Relaxed structures: Na2ZrTeO6

Films of Na2ZrTeO6 with (11-20) faces were cut to different thicknesses. Each has the bulk's composition, and bare surfaces. Indices refer to the conventional cell of the ordered crystal (R-3). The in-plane lattice was held at the bulk's, and all atoms relaxed.

Na2ZrTeO6 (R-3), relaxed in HSE06 (VASP):
{"group": "R-3", "cell": {"a": 5.514, "c": 13.612}, "sites": [["Na", "6c", 0, 0, 0.2516], ["O", "18f", 0.016, 0.4409, 0.247], ["Te", "3b", 0, 0, 0.5], ["Zr", "3a", 0, 0, 0]]}

Na2ZrTeO6 (R-3), relaxed in PBEsol (GPAW):
{"group": "R-3", "cell": {"a": 5.519, "c": 13.613}, "sites": [["Na", "6c", 0, 0, 0.2517], ["O", "18f", 0.0146, 0.4385, 0.2475], ["Te", "3b", 0, 0, 0.5], ["Zr", "3a", 0, 0, 0]]}

The (11-20) surface of Na2ZrTeO6 (R-3), 5.5 Å film, relaxed in HSE06 (VASP) (doubtful: two programs disagree under PBEsol):
20
Lattice="7.8179 -0.0017 0 -0.0398 5.5424 0 0 0 18.2605" pbc="T T F"
O 3.544 1.231 6.704
O 7.449 4.255 6.704
Na 1.694 5.421 6.894
Na 5.654 0.144 6.959
O 5.867 2.376 7.772
O 1.739 3.238 7.895
Zr 3.717 2.494 8.027
Te 7.647 3 8.016
O 0.258 1.185 8.406
O 4.241 4.56 8.578
O 7.426 3.751 9.683
O 3.631 1.586 9.854
Zr 0.172 0.276 10.234
Te 4.02 5.311 10.245
O 2.11 5.075 10.366
O 5.84 0.392 10.489
Na 6.053 2.624 11.301
Na 2.156 2.892 11.366
O 0.345 1.539 11.556
O 4.218 4.056 11.556

The (11-20) surface of Na2ZrTeO6 (R-3), 5.5 Å film, relaxed in PBEsol (GPAW) (doubtful: two programs disagree under PBEsol):
20
Lattice="7.8236 0.002 0 -0.0372 5.5446 0 0 0 18.2605" pbc="T T F"
O 3.576 1.282 6.709
O 7.496 4.292 6.746
Na 5.7 0.181 6.983
Na 1.772 5.427 6.999
O 5.871 2.404 7.795
Zr 3.743 2.516 8.048
Te 7.669 3.01 8.047
O 1.768 3.231 7.961
O 0.247 1.159 8.392
O 4.233 4.603 8.508
O 7.447 3.717 9.753
O 3.646 1.614 9.868
Zr 0.15 0.258 10.213
Te 4.011 5.31 10.213
O 2.088 5.087 10.3
O 5.846 0.371 10.466
Na 6.017 2.594 11.277
Na 2.084 2.891 11.262
O 4.184 4.028 11.515
O 0.317 1.491 11.552

The (11-20) surface of Na2ZrTeO6 (R-3), 5.5 Å film, relaxed in r2SCAN (VASP) (doubtful: two programs disagree under PBEsol):
20
Lattice="7.8252 0.0017 0 -0.0374 5.5459 0 0 0 18.2605" pbc="T T F"
O 3.528 1.228 6.708
O 7.439 4.285 6.72
Na 1.687 5.427 6.94
Na 5.643 0.15 6.951
O 5.865 2.356 7.763
O 1.736 3.268 7.917
Zr 3.711 2.506 8.03
Te 7.643 3.005 8.02
O 0.273 1.175 8.398
O 4.273 4.579 8.556
O 7.409 3.742 9.705
O 3.621 1.599 9.863
Zr 0.183 0.268 10.231
Te 4.039 5.316 10.241
O 2.12 5.052 10.344
O 5.854 0.419 10.497
Na 6.076 2.626 11.31
Na 2.17 2.893 11.32
O 4.243 4.037 11.541
O 0.366 1.545 11.552

The (11-20) surface of Na2ZrTeO6 (R-3), 8.3 Å film, relaxed in HSE06 (VASP) (doubtful: two programs disagree under PBEsol):
30
Lattice="7.8179 -0.0017 0 -0.0398 5.5424 0 0 0 21.0278" pbc="T T F"
O 3.598 1.091 6.658
O 7.556 4.181 6.667
Na 5.701 0.026 7.293
Na 1.751 5.416 7.261
O 5.888 2.399 7.671
Zr 3.793 2.524 7.791
Te 7.695 2.876 7.93
O 1.768 3.069 7.885
O 0.136 1.119 8.609
O 4.122 4.519 8.924
O 3.736 1.624 9.54
O 7.459 3.759 9.532
O 1.963 5.236 10.413
Zr 0 0 10.514
Te 3.909 -0.001 10.514
Na 5.686 2.667 10.53
Na 2.092 2.874 10.498
O 5.815 0.305 10.614
O 0.319 1.781 11.496
O 4.043 3.917 11.488
O 3.656 1.021 12.104
O 7.642 4.422 12.419
O 6.01 2.472 13.143
Te 0.083 2.665 13.098
Zr 3.985 3.017 13.237
O 1.89 3.141 13.356
Na 2.077 5.515 13.734
Na 6.028 0.125 13.767
O 0.222 1.359 14.36
O 4.18 4.449 14.37

The (11-20) surface of Na2ZrTeO6 (R-3), 8.3 Å film, relaxed in PBEsol (GPAW) (doubtful: two programs disagree under PBEsol):
30
Lattice="7.8236 0.002 0 -0.0372 5.5446 0 0 0 21.0278" pbc="T T F"
O 3.626 1.048 6.713
O 7.657 4.251 6.697
Na 5.755 0.022 7.313
O 5.907 2.434 7.539
Na 1.824 5.415 7.498
Zr 3.834 2.52 7.774
Te 7.712 2.889 7.918
O 1.803 3.01 7.94
O 0.06 1.112 8.642
O 4.17 4.51 8.927
O 3.836 1.65 9.533
O 7.438 3.769 9.536
O 1.96 5.273 10.305
Na 2.092 2.858 10.447
Zr 0 0 10.514
Te 3.912 0.001 10.514
Na 5.694 2.689 10.581
O 5.826 0.273 10.722
O 0.349 1.778 11.491
O 3.951 3.897 11.495
O 3.616 1.037 12.1
O 7.726 4.434 12.386
O 5.984 2.537 13.088
Te 0.075 2.657 13.11
Zr 3.952 3.027 13.254
Na 5.962 0.131 13.53
O 1.879 3.113 13.489
Na 2.031 5.524 13.715
O 0.13 1.295 14.331
O 4.16 4.498 14.315

The (11-20) surface of Na2ZrTeO6 (R-3), 8.3 Å film, relaxed in r2SCAN (VASP) (doubtful: two programs disagree under PBEsol):
30
Lattice="7.8252 0.0017 0 -0.0374 5.5459 0 0 0 21.0278" pbc="T T F"
O 3.606 1.038 6.7
O 7.642 4.263 6.707
Na 5.75 0.031 7.293
O 5.913 2.421 7.537
Na 1.805 5.42 7.498
Zr 3.828 2.525 7.766
Te 7.708 2.892 7.917
O 1.79 3.036 7.951
O 0.07 1.12 8.631
O 4.195 4.522 8.928
O 3.824 1.646 9.54
O 7.418 3.761 9.533
O 1.969 5.252 10.292
Na 2.1 2.86 10.449
Zr 0 0 10.514
Te 3.913 0.001 10.514
Na 5.688 2.687 10.579
O 5.819 0.295 10.736
O 0.369 1.786 11.495
O 3.963 3.901 11.488
O 3.593 1.026 12.1
O 7.717 4.427 12.397
O 5.998 2.512 13.077
Te 0.08 2.656 13.111
Zr 3.96 3.022 13.261
Na 5.983 0.128 13.53
O 1.874 3.127 13.491
Na 2.037 5.517 13.735
O 0.145 1.285 14.321
O 4.182 4.509 14.328

The (11-20) surface of Na2ZrTeO6 (R-3), 11.1 Å film, relaxed in HSE06 (VASP) (doubtful: two programs disagree under PBEsol):
40
Lattice="7.8179 -0.0017 0 -0.0398 5.5424 0 0 0 23.7951" pbc="T T F"
O 7.506 4.165 6.582
O 3.589 1.032 6.716
Na 1.669 5.407 7.08
Na 5.676 0.001 7.264
O 5.859 2.407 7.686
O 1.756 3.102 7.809
Zr 3.757 2.473 7.851
Te 7.674 2.909 7.895
O 0.146 1.162 8.582
O 4.118 4.451 8.969
O 7.469 3.835 9.464
O 3.68 1.591 9.616
Zr 7.811 0.094 10.509
O 1.97 5.255 10.52
Te 3.866 5.473 10.525
O 5.774 0.312 10.641
Na 5.753 2.736 10.612
Na 1.964 2.892 10.612
O 0.192 1.78 11.639
O 4.029 3.916 11.624
O 3.697 0.991 12.156
O 7.638 4.395 12.171
Na 5.954 0.033 13.183
O 5.933 2.457 13.154
Na 1.885 5.421 13.183
Zr 3.896 2.675 13.286
Te -0.017 2.839 13.27
O 1.879 3.057 13.275
O 0.209 1.18 14.179
O 4.198 4.476 14.331
O 7.549 3.86 14.826
O 3.743 1.609 15.213
Zr 0.132 0.297 15.944
Te 3.993 5.402 15.9
O 2.093 5.211 15.986
O 5.848 0.362 16.109
Na 6.031 2.768 16.531
Na 2.18 2.906 16.715
O 0.3 1.738 17.079
O 4.161 4.146 17.213

The (11-20) surface of Na2ZrTeO6 (R-3), 11.1 Å film, relaxed in PBEsol (GPAW) (doubtful: two programs disagree under PBEsol):
40
Lattice="7.8236 0.002 0 -0.0372 5.5446 0 0 0 23.7951" pbc="T T F"
O 7.552 4.215 6.609
O 3.608 1.019 6.749
Na 1.709 5.415 7.223
Na 5.707 0.002 7.305
O 5.871 2.411 7.637
Zr 3.784 2.478 7.843
O 1.784 3.087 7.846
Te 7.69 2.919 7.899
O 0.132 1.151 8.612
O 4.146 4.453 8.948
O 7.468 3.832 9.492
O 3.722 1.619 9.611
Zr 7.822 0.101 10.514
O 1.969 5.269 10.467
Te 3.876 5.477 10.513
Na 5.756 2.734 10.621
Na 1.963 2.89 10.58
O 5.791 0.31 10.664
O 0.209 1.774 11.644
O 4.006 3.906 11.617
O 3.684 0.999 12.152
O 7.674 4.413 12.178
O 5.925 2.466 13.131
Na 5.961 0.041 13.174
Na 1.893 5.428 13.215
Zr 3.895 2.675 13.281
Te 7.803 2.843 13.282
O 1.887 3.049 13.328
O 0.171 1.155 14.184
O 4.212 4.488 14.303
O 7.533 3.867 14.847
O 3.761 1.622 15.183
O 2.072 5.231 15.949
Te 3.99 5.401 15.896
Zr 0.109 0.295 15.952
O 5.846 0.364 16.158
Na 6.009 2.773 16.49
Na 2.147 2.903 16.572
O 0.285 1.755 17.046
O 4.127 4.105 17.186

The (11-20) surface of Na2ZrTeO6 (R-3), 11.1 Å film, relaxed in r2SCAN (VASP) (doubtful: two programs disagree under PBEsol):
40
Lattice="7.8252 0.0017 0 -0.0374 5.5459 0 0 0 23.7951" pbc="T T F"
O 7.511 4.217 6.614
O 3.578 1.014 6.731
Na 1.673 5.414 7.173
Na 5.682 0.012 7.291
O 5.869 2.384 7.655
Zr 3.764 2.485 7.839
O 1.762 3.125 7.837
Te 7.678 2.916 7.895
O 0.156 1.153 8.591
O 4.157 4.464 8.95
O 7.448 3.82 9.487
O 3.687 1.612 9.618
Zr 7.82 0.096 10.506
O 1.976 5.237 10.485
Te 3.875 5.481 10.516
Na 5.753 2.734 10.625
Na 1.973 2.888 10.609
O 5.78 0.338 10.659
O 0.223 1.781 11.641
O 4.035 3.913 11.611
O 3.671 0.993 12.154
O 7.647 4.408 12.184
O 5.939 2.438 13.136
Na 5.967 0.042 13.17
Na 1.884 5.431 13.186
Zr 3.899 2.68 13.289
Te -0.018 2.838 13.279
O 1.881 3.083 13.31
O 0.207 1.161 14.177
O 4.233 4.502 14.308
O 7.524 3.857 14.845
O 3.738 1.621 15.204
Te 4.003 5.406 15.9
Zr 0.13 0.289 15.956
O 2.095 5.195 15.958
O 5.85 0.392 16.14
Na 6.037 2.764 16.504
Na 2.183 2.905 16.622
O 0.316 1.76 17.064
O 4.171 4.105 17.181
